Relaxed crystal structures

ScNiPdSi3 (I4/mmm), relaxed in r2SCAN:
{"group": "I4/mmm", "cell": {"a": 3.853, "c": 24.168}, "sites": [["Sc", "4e", 0, 0, 0.1441], ["Ni", "4e", 0, 0, 0.4041], ["Pd", "4d", 0, 0.5, 0.25], ["Si", "4e", 0, 0, 0.3131], ["Si", "8g", 0, 0.5, 0.0488]]}

Sc4Mg2NiSi3 (Amm2), relaxed in r2SCAN:
{"group": "Amm2", "cell": {"a": 3.762, "b": 9.773, "c": 9.99}, "sites": [["Sc", "4e", 0.5, 0.1694, 0], ["Sc", "2b", 0.5, 0, 0.3131], ["Sc", "2b", 0.5, 0, 0.6732], ["Mg", "4d", 0, 0.2473, 0.2455], ["Ni", "2a", 0, 0, 0.1091], ["Si", "2a", 0, 0, 0.8753], ["Si", "4d", 0, 0.1193, 0.4965]]}

Sc3NiAl4Si (P-6), relaxed in r2SCAN:
{"group": "P-6", "cell": {"a": 6.648, "c": 3.991}, "sites": [["Sc", "3j", 0.5892, 0.9946, 0], ["Al", "3k", 0.2337, 0.9976, 0.5], ["Si", "1d", "1/3", "2/3", 0.5], ["Al", "1f", "2/3", "1/3", 0.5], ["Ni", "1a", 0, 0, 0]]}

Sc3NiAl5 (P-62m), relaxed in r2SCAN:
{"group": "P-62m", "cell": {"a": 6.691, "c": 4.076}, "sites": [["Sc", "3f", 0.4068, 0, 0], ["Ni", "1a", 0, 0, 0], ["Al", "2d", "1/3", "2/3", 0.5], ["Al", "3g", 0.768, 0, 0.5]]}

Sc3Mg2NiSi3 (Amm2), relaxed in r2SCAN:
{"group": "Amm2", "cell": {"a": 4.068, "b": 11.852, "c": 6.461}, "sites": [["Sc", "2a", 0, 0, 0.59], ["Sc", "4d", 0, 0.216, 0.2525], ["Mg", "4e", 0.5, 0.1206, 0.9396], ["Ni", "2b", 0.5, 0, 0.2935], ["Si", "2a", 0, 0, 0.1022], ["Si", "4e", 0.5, 0.1573, 0.5276]]}
